Tetragonal Cu5FBr4 from first principles

Cu5FBr4 was built from Ag5FBr4 (I4/mmm; itself a randomly generated crystal) by replacing Ag by Cu.

We optimised the atoms and lattice with plane-wave PBEsol in Quantum ESPRESSO, keeping the symmetry.

Computing times, on virtual CPUs of a shared server
Method | k-points | One run
PBEsol (Quantum ESPRESSO) | 6×6×6 | 2.7 min on 8 CPUs
r2SCAN+D3(BJ) (GPAW) | 6×6×6 | not given
One run is the wall time to compute the 10-atom cell from scratch, at fixed geometry with those k-points, plus any analysis of its bands, orbitals and charges, which differs between methods.

A machine-learned potential finds that this structure, once disturbed, distorts and gains at least 148 meV per atom. The density of states is a broadened average over interpolated bands, and can be 20% or more from the value at the Fermi level itself. The orbitals' densities at the program's own Fermi level add up to more than the PBEsol density of states. Two such values in three are over 10% too low, and some by half. The formation energy's elemental references include the Br2 molecule.

The crystal is tetragonal (I4/mmm). Its primitive cell in JSON:
{"lattice_angstrom": [[-4.1898, 4.1898, 2.5374], [4.1898, -4.1898, 2.5374], [4.1898, 4.1898, -2.5374]], "species": ["F", "Br", "Br", "Br", "Br", "Cu", "Cu", "Cu", "Cu", "Cu"], "fractional": [[0.5, 0.5, 0.0], [0.0, 0.2935, 0.2935], [0.2935, 0.0, 0.2935], [0.0, 0.7065, 0.7065], [0.7065, 0.0, 0.7065], [0.0, 0.0, 0.0], [0.7667, 0.5, 0.2667], [0.5, 0.7667, 0.2667], [0.5, 0.2333, 0.7333], [0.2333, 0.5, 0.7333]]}

Method | Formation energy (eV/atom) | Volume per atom (Å³) | Density of states at E_F (states/eV per atom)
PBEsol | −0.257 | 17.82 | 0.09

It has no band gap in PBEsol, and the states at the Fermi level are mainly Cu d and Br p. The tight-binding model GFN1-xTB disagrees on the band gap, giving 0.57 eV. Local-orbital PBE in the program SIESTA disagrees on the volume per atom, giving 19.81 Å³. The machine-learned potential SevenNet-0 has no result, as it relaxes the crystal to another structure.